Relaxed crystal structures

PdPS (C2/c), relaxed in PBE:
{"group": "C2/c", "cell": {"a": 16.572, "b": 5.699, "c": 5.73, "beta": 113.86}, "sites": [["Pd", "8f", 0.8999, 0.2494, 0.5417], ["P", "8f", 0.927, 0.1306, 0.1951], ["S", "8f", 0.862, 0.3631, 0.8832]]}

RhPS4 (C2/m), relaxed in PBE:
{"group": "C2/m", "cell": {"a": 11.053, "b": 7.352, "c": 7.017, "beta": 91.77}, "sites": [["Rh", "4g", 0, 0.2547, 0], ["P", "4i", 0.2879, 0, 0.1345], ["S", "8j", 0.1464, 0.2627, 0.7537], ["S", "4i", 0.0993, 0, 0.1593], ["S", "4i", 0.1165, 0.5, 0.1279]]}
